Computed properties of Tl2TaSBr5 (I4mm)

This crystal was built from Cs2TaSBr5 (I4mm; itself a constructed crystal) by replacing Cs by Tl.

How was it computed?
Structure relaxed by HSE06 in the program VASP. Also run on that structure: G0W0@r2SCAN (VASP).

Computing times, on virtual CPUs of a shared AMD EPYC server
Method | k-points | One run
HSE06 (VASP) | 2×2×2 | 5.7 min on 4 CPUs
r2SCAN (VASP) | 4×4×4 | 4.1 min on 1 CPU
CAM-B3LYP (VASP) | 2×2×2 | 2.8 min on 6 CPUs
G0W0@r2SCAN (VASP) | 3×3×3 | 14 min on 16 CPUs
evGW@r2SCAN (VASP) | 2×2×2 | 14 min on 16 CPUs
One run is the wall time to compute the 9-atom cell from scratch, at fixed geometry with those k-points, plus any analysis of its bands, orbitals and charges, which differs between methods. Semilocal runs correct the energies, forces and stresses of HSE06 (VASP) and CAM-B3LYP (VASP) for a coarse k-mesh, and a single run's time leaves them out.

A machine-learned potential finds that this structure, once disturbed, distorts and gains at least 15 meV per atom. The G0W0@r2SCAN gap is rough, as its basis and k-mesh aren't fully converged. Spin-orbit coupling is left out of the properties listed below, though the crystal holds Tl. The formation energy's elemental references include the Br2 molecule and the S8 molecule. The HSE06 k-mesh is coarse, which can put its gap about 0.05 eV off.

What does the calculation predict?
Method | Band gap (eV) | Formation energy (eV/atom) | Volume per atom (Å³) | Harmonic-mean electron mass (m_e)
HSE06 | 2.70 | −1.031 | 32.21 | 1.127
G0W0@r2SCAN | 3.34 | n/a | n/a | n/a

In HSE06 the gap is nearly direct; the valence edge is mainly Br p; the conduction edge is mainly Ta d. evGW@r2SCAN tends to overestimate gaps. The self-consistent evGW@r2SCAN in the program VASP gives a band gap of 4.02 eV. CAM-B3LYP typically makes a semiconductor's gap 2.5 eV too wide. The hybrid CAM-B3LYP in the program VASP disagrees on the band gap, giving 5.62 eV. PBEsol in the program VASP disagrees on the band gap, giving 1.43 eV.

What is known of its stability?
At 0 K, the machine-learned potential PET-OMAD-S finds it unstable, with imaginary vibration at the zone centre (down to 36i cm⁻¹).

Where are the atoms?
The crystal is tetragonal (I4mm). Its primitive cell in POSCAR format:
Tl2TaSBr5
1.0
-3.653 3.653 5.4305
3.653 -3.653 5.4305
3.653 3.653 -5.4305
S Br Tl Ta
1 5 2 1
Direct
0.0242 0.0242 0
0.4821 0.4821 0
0.4981 0.4981 0.4897
0.4981 0.0084 0
0.0084 0.0084 0.5103
0.0084 0.4981 0
0.4917 0.9917 0.5
0.9917 0.4917 0.5
0.2254 0.2254 0